Relaxed crystal structures

Rb3YF6 (P21/c), relaxed in r2SCAN:
{"group": "P2_1/c", "cell": {"a": 6.564, "b": 6.823, "c": 11.292, "beta": 124.58}, "sites": [["Rb", "4e", 0.2269, 0.0506, 0.7448], ["Rb", "2a", 0, 0, 0], ["Y", "2d", 0.5, 0, 0.5], ["F", "4e", 0.1873, 0.1763, 0.4541], ["F", "4e", 0.2596, 0.7428, 0.4287], ["F", "4e", 0.3924, 0.0568, 0.282]]}

RbBaF3 (Pnma), relaxed in r2SCAN:
{"group": "Pnma", "cell": {"a": 7.017, "b": 9.632, "c": 6.785}, "sites": [["Rb", "4c", 0.0537, 0.25, 0.9779], ["Ba", "4b", 0, 0, 0.5], ["F", "4c", 0.4364, 0.25, 0.1273], ["F", "8d", 0.2934, 0.0705, 0.7038]]}

RbBaF3 (P4/nmm), relaxed in r2SCAN:
{"group": "P4/nmm", "origin": 2, "cell": {"a": 3.973, "c": 12.457}, "sites": [["Ba", "2c", 0.25, 0.25, 0.1327], ["Rb", "2c", 0.25, 0.25, 0.6047], ["F", "2a", 0.75, 0.25, 0], ["F", "2c", 0.25, 0.25, 0.8129], ["F", "2c", 0.25, 0.25, 0.3702]]}

Rb3LaF6 (P21/c), relaxed in r2SCAN:
{"group": "P2_1/c", "cell": {"a": 6.717, "b": 6.985, "c": 11.444, "beta": 123.96}, "sites": [["Rb", "4e", 0.2203, 0.0541, 0.7418], ["Rb", "2a", 0, 0, 0], ["La", "2d", 0.5, 0, 0.5], ["F", "4e", 0.1688, 0.1795, 0.4479], ["F", "4e", 0.2438, 0.7345, 0.4193], ["F", "4e", 0.3994, 0.0685, 0.2738]]}

CsRbBa2F6 (P21/m), relaxed in r2SCAN:
{"group": "P2_1/m", "cell": {"a": 4.165, "b": 4.162, "c": 24.807, "beta": 89.98}, "sites": [["Ba", "2e", 0.2496, 0.25, 0.0655], ["Ba", "2e", 0.7429, 0.75, 0.1942], ["Cs", "2e", 0.2462, 0.25, 0.3283], ["Rb", "2e", 0.7496, 0.75, 0.4419], ["F", "2e", 0.75, 0.25, 0], ["F", "2e", 0.7502, 0.25, 0.1303], ["F", "2e", 0.246, 0.75, 0.1304], ["F", "2e", 0.2709, 0.25, 0.2198], ["F", "2e", 0.7479, 0.75, 0.3115], ["F", "2e", 0.2508, 0.25, 0.4491]]}

Rb5Tl2Pb2F11 (I4/mmm), relaxed in r2SCAN:
{"group": "I4/mmm", "cell": {"a": 3.902, "c": 52.465}, "sites": [["Rb", "2a", 0, 0, 0], ["Rb", "4e", 0, 0, 0.1077], ["Rb", "4e", 0, 0, 0.3395], ["Tl", "4e", 0, 0, 0.4464], ["Pb", "4e", 0, 0, 0.221], ["F", "2b", 0, 0, 0.5], ["F", "4e", 0, 0, 0.0544], ["F", "4e", 0, 0, 0.3937], ["F", "4e", 0, 0, 0.1644], ["F", "4e", 0, 0, 0.2892], ["F", "4d", 0, 0.5, 0.25]]}

Rb2BaHgF6 (P21/c), relaxed in r2SCAN:
{"group": "P2_1/c", "cell": {"a": 6.552, "b": 6.736, "c": 11.471, "beta": 125.87}, "sites": [["Rb", "4e", 0.2348, 0.0501, 0.7518], ["Ba", "2a", 0, 0, 0], ["Hg", "2d", 0.5, 0, 0.5], ["F", "4e", 0.1664, 0.1974, 0.446], ["F", "4e", 0.2518, 0.7193, 0.4438], ["F", "4e", 0.3672, 0.0428, 0.2648]]}

CsRbBa2F6 (Cmcm), relaxed in r2SCAN:
{"group": "Cmcm", "cell": {"a": 4.08, "b": 49.777, "c": 4.199}, "sites": [["Cs", "4c", 0, 0.0855, 0.25], ["Rb", "4c", 0, 0.4709, 0.25], ["Ba", "4c", 0, 0.2172, 0.25], ["Ba", "4c", 0, 0.3474, 0.25], ["F", "4c", 0, 0.0262, 0.25], ["F", "4c", 0, 0.14, 0.25], ["F", "4c", 0, 0.4067, 0.25], ["F", "4c", 0, 0.6843, 0.25], ["F", "4c", 0, 0.7507, 0.25], ["F", "4c", 0, 0.815, 0.25]]}

Rb2BaHgF6 (P21), relaxed in r2SCAN:
{"group": "P2_1", "cell": {"a": 6.498, "b": 6.654, "c": 11.355, "beta": 123.55}, "sites": [["Ba", "2a", 0.2311, 0.054, 0.5032], ["Rb", "2a", 0.7418, 0.967, 0.0099], ["Rb", "2a", 0.0015, -0.003, 0.7627], ["Hg", "2a", 0.5025, -0.0103, 0.2638], ["F", "2a", 0.1571, 0.1118, 0.2453], ["F", "2a", 0.8647, 0.8051, 0.34], ["F", "2a", 0.3745, 0.6545, 0.2318], ["F", "2a", 0.7859, 0.256, 0.3447], ["F", "2a", 0.3598, 0.0613, 0.0373], ["F", "2a", 0.6076, 0.9256, 0.4941]]}

Rb2BaCaF6 (P21), relaxed in r2SCAN:
{"group": "P2_1", "cell": {"a": 6.423, "b": 6.641, "c": 11.345, "beta": 123.72}, "sites": [["Ba", "2a", 0.2316, 0.054, 0.501], ["Rb", "2a", 0.7455, 0.9616, 0.0053], ["Rb", "2a", 0.0118, -0.005, 0.7635], ["Ca", "2a", 0.5023, -0.0126, 0.2651], ["F", "2a", 0.1616, 0.1148, 0.2443], ["F", "2a", 0.8572, 0.8092, 0.3387], ["F", "2a", 0.3634, 0.667, 0.2307], ["F", "2a", 0.7711, 0.2532, 0.3446], ["F", "2a", 0.3673, 0.0527, 0.0418], ["F", "2a", 0.6105, 0.9286, 0.491]]}

Rb2BaCdF6 (P21), relaxed in r2SCAN:
{"group": "P2_1", "cell": {"a": 6.365, "b": 6.647, "c": 11.276, "beta": 123.62}, "sites": [["Ba", "2a", 0.2342, 0.054, 0.5027], ["Rb", "2a", 0.7545, 0.9561, 0.008], ["Rb", "2a", 0.0169, -0.0081, 0.7669], ["Cd", "2a", 0.5059, -0.0139, 0.2655], ["F", "2a", 0.1681, 0.1176, 0.2456], ["F", "2a", 0.8603, 0.8078, 0.3367], ["F", "2a", 0.3599, 0.6688, 0.2288], ["F", "2a", 0.772, 0.2516, 0.344], ["F", "2a", 0.3733, 0.0523, 0.0443], ["F", "2a", 0.6175, 0.9307, 0.4927]]}

Rb2SrHgF6 (P21/c), relaxed in LDA:
{"group": "P2_1/c", "cell": {"a": 6.258, "b": 6.419, "c": 10.907, "beta": 125.54}, "sites": [["Rb", "4e", 0.2365, 0.0479, 0.7509], ["Sr", "2a", 0, 0, 0], ["Hg", "2d", 0.5, 0, 0.5], ["F", "4e", 0.1638, 0.2072, 0.4521], ["F", "4e", 0.2498, 0.7119, 0.4529], ["F", "4e", 0.3449, 0.0324, 0.2551]]}

RbNaBa2F6 (P21/c), relaxed in r2SCAN:
{"group": "P2_1/c", "cell": {"a": 6.325, "b": 6.556, "c": 11.793, "beta": 127.77}, "sites": [["Ba", "4e", 0.2296, 0.0728, 0.7607], ["Rb", "2a", 0, 0, 0], ["Na", "2d", 0.5, 0, 0.5], ["F", "4e", 0.1356, 0.1888, 0.4077], ["F", "4e", 0.2481, 0.7097, 0.4191], ["F", "4e", 0.4392, 0.0745, 0.2785]]}

Rb2BaZnF6 (P21), relaxed in r2SCAN:
{"group": "P2_1", "cell": {"a": 6.11, "b": 6.513, "c": 11.02, "beta": 124.17}, "sites": [["Ba", "2a", 0.2441, 0.048, 0.504], ["Rb", "2a", 0.784, 0.9418, 0.0103], ["Rb", "2a", 0.0457, -0.018, 0.7775], ["Zn", "2a", 0.5142, -0.0169, 0.2684], ["F", "2a", 0.207, 0.1318, 0.2489], ["F", "2a", 0.8417, 0.811, 0.3254], ["F", "2a", 0.3305, 0.7015, 0.224], ["F", "2a", 0.758, 0.2385, 0.3404], ["F", "2a", 0.3965, 0.037, 0.063], ["F", "2a", 0.6423, 0.941, 0.4886]]}

Rb2BaCaF6 (P21), relaxed in LDA:
{"group": "P2_1", "cell": {"a": 6.269, "b": 6.467, "c": 11.032, "beta": 123.69}, "sites": [["Ba", "2a", 0.2309, 0.054, 0.5013], ["Rb", "2a", 0.7443, 0.9627, 0.0063], ["Rb", "2a", 0.0103, -0.0048, 0.764], ["Ca", "2a", 0.5017, -0.0117, 0.2639], ["F", "2a", 0.1588, 0.1147, 0.2433], ["F", "2a", 0.8573, 0.8075, 0.3376], ["F", "2a", 0.3641, 0.6651, 0.2298], ["F", "2a", 0.775, 0.2533, 0.3447], ["F", "2a", 0.3683, 0.0578, 0.0397], ["F", "2a", 0.6109, 0.93, 0.4917]]}
